Relaxed structures: P-6m2 MoC(11-20) on P63mc AlN(11-20)

2 cells of MoC(11-20) on 1 of AlN(11-20), with [1-100] along [0001]; the film is strained by −1.3% and −4.7% in the plane and +1.6% along its normal. The learned potential PET-MAD placed the film on the substrate, for up to three pairs of terminations. DFT then relaxed up to 6 Å on each side of the interface, with the rest of the substrate held and the rest of the film rigid, and the same atoms of each slab alone.

The interface (24 Al, 16 C, 16 Mo and 24 N atoms), relaxed in r2SCAN+rVV10:
80
Lattice="4.9718 0 0 0 5.3721 0 0 0 43.2" pbc="T T F"
N 3.107 0.896 7.087
N 0.623 4.478 7.088
Al 4.869 0.734 7.258
Al 2.385 4.64 7.255
N 0.591 1.79 8.608
Al 2.488 1.804 8.57
Al 0.001 3.568 8.569
N 3.077 3.582 8.606
N 3.063 0.905 10.163
Al 4.963 0.891 10.182
N 0.577 4.468 10.163
Al 2.478 4.482 10.181
N 0.582 1.79 11.716
Al 2.478 1.794 11.718
N 3.068 3.582 11.715
Al 4.963 3.579 11.717
N 3.066 0.895 13.264
Al 4.963 0.895 13.264
N 0.58 4.477 13.264
Al 2.478 4.477 13.264
N 0.58 1.791 14.815
Al 2.478 1.791 14.815
N 3.066 3.581 14.815
Al 4.963 3.581 14.815
N 3.066 0.895 16.366
Al 4.963 0.895 16.366
N 0.58 4.477 16.366
Al 2.478 4.477 16.366
N 0.58 1.791 17.916
Al 2.478 1.791 17.916
N 3.066 3.581 17.916
Al 4.963 3.581 17.916
N 3.063 0.897 19.467
Al 4.961 0.893 19.471
N 0.576 4.475 19.455
Al 2.473 4.477 19.478
N 0.576 1.789 21.021
Al 2.469 1.799 21.014
Al 4.95 3.574 20.995
N 3.054 3.589 21.05
N 3.082 0.899 22.545
N 0.564 4.481 22.505
Al 4.971 0.894 22.595
Al 2.439 4.502 22.61
N 0.6 1.766 24.135
Al 2.542 1.774 24.08
Al 4.903 3.639 24.055
N 3.033 3.628 24.197
C 2.63 3.906 25.728
C 2.642 1.211 25.944
Mo 0.997 5.316 25.915
Mo 1.009 2.61 26.08
Mo 3.487 5.261 27.319
C 0.178 1.227 27.43
Mo 3.474 2.586 27.356
C 0.198 3.962 27.41
C 2.691 3.928 28.845
C 2.691 1.234 28.854
Mo 1.023 2.586 28.898
Mo 1.017 5.271 28.882
C 0.201 1.239 30.345
Mo 3.507 2.583 30.331
C 0.206 3.929 30.343
Mo 3.507 5.269 30.326
C 2.693 1.238 31.813
Mo 1.026 2.584 31.816
C 2.693 3.924 31.813
Mo 1.026 5.271 31.816
C 0.21 1.237 33.286
Mo 3.516 2.584 33.292
C 0.21 3.923 33.286
Mo 3.516 5.27 33.292
C 2.679 1.236 34.763
Mo 1.01 2.584 34.764
C 2.679 3.922 34.763
Mo 1.01 5.27 34.764
C 0.09 1.235 36.067
C 0.09 3.921 36.067
Mo 3.576 2.584 36.157
Mo 3.576 5.27 36.157

The slab of P63mc AlN(11-20) alone (24 Al and 24 N atoms), relaxed in r2SCAN+rVV10:
48
Lattice="4.9718 0 0 0 5.3721 0 0 0 30.24" pbc="T T F"
N 3.107 0.896 6.617
N 0.623 4.478 6.618
Al 4.869 0.734 6.788
Al 2.385 4.64 6.785
N 0.591 1.79 8.138
Al 2.488 1.804 8.1
Al 0.001 3.568 8.099
N 3.077 3.582 8.136
N 3.063 0.905 9.693
Al 4.963 0.891 9.712
N 0.577 4.468 9.693
Al 2.478 4.482 9.711
N 0.582 1.79 11.246
Al 2.478 1.794 11.248
N 3.068 3.582 11.245
Al 4.963 3.579 11.247
N 3.066 0.895 12.794
Al 4.963 0.895 12.794
N 0.58 4.477 12.794
Al 2.478 4.477 12.794
N 0.58 1.791 14.345
Al 2.478 1.791 14.345
N 3.066 3.581 14.345
Al 4.963 3.581 14.345
N 3.066 0.895 15.896
Al 4.963 0.895 15.896
N 0.58 4.477 15.896
Al 2.478 4.477 15.896
N 0.58 1.791 17.446
Al 2.478 1.791 17.446
N 3.066 3.581 17.446
Al 4.963 3.581 17.446
N 3.067 0.896 18.997
Al 4.965 0.895 19.002
N 0.582 4.476 18.997
Al 2.479 4.477 19.002
Al 2.478 1.795 20.539
Al 4.964 3.577 20.539
N 0.578 1.781 20.555
N 3.064 3.591 20.555
N 3.078 0.897 22.109
N 0.592 4.475 22.109
Al 0.002 0.883 22.151
Al 2.488 4.489 22.151
Al 2.386 1.949 23.47
Al 4.872 3.423 23.47
N 0.62 1.79 23.64
N 3.105 3.583 23.641

The strained slab of P-6m2 MoC(11-20) alone (16 C and 16 Mo atoms), relaxed in r2SCAN+rVV10:
32
Lattice="4.9718 0 0 0 5.3721 0 0 0 24" pbc="T T F"
Mo 0.992 2.567 6.91
Mo 0.992 5.253 6.91
C 2.493 1.223 6.978
C 2.493 3.909 6.978
C 0.115 1.224 8.323
Mo 3.422 2.567 8.316
C 0.115 3.91 8.323
Mo 3.422 5.253 8.316
C 2.617 1.224 9.794
Mo 0.948 2.567 9.793
C 2.617 3.91 9.794
Mo 0.948 5.253 9.793
C 0.132 1.224 11.269
Mo 3.44 2.566 11.266
C 0.132 3.91 11.268
Mo 3.44 5.252 11.266
C 2.62 1.221 12.738
Mo 0.953 2.568 12.741
C 2.62 3.907 12.738
Mo 0.953 5.254 12.741
C 0.137 1.22 14.212
Mo 3.443 2.567 14.217
C 0.137 3.906 14.212
Mo 3.443 5.253 14.217
C 2.606 1.219 15.688
Mo 0.937 2.567 15.69
C 2.606 3.905 15.688
Mo 0.937 5.253 15.69
C 0.017 1.218 16.992
C 0.017 3.905 16.992
Mo 3.503 2.568 17.083
Mo 3.503 5.254 17.083
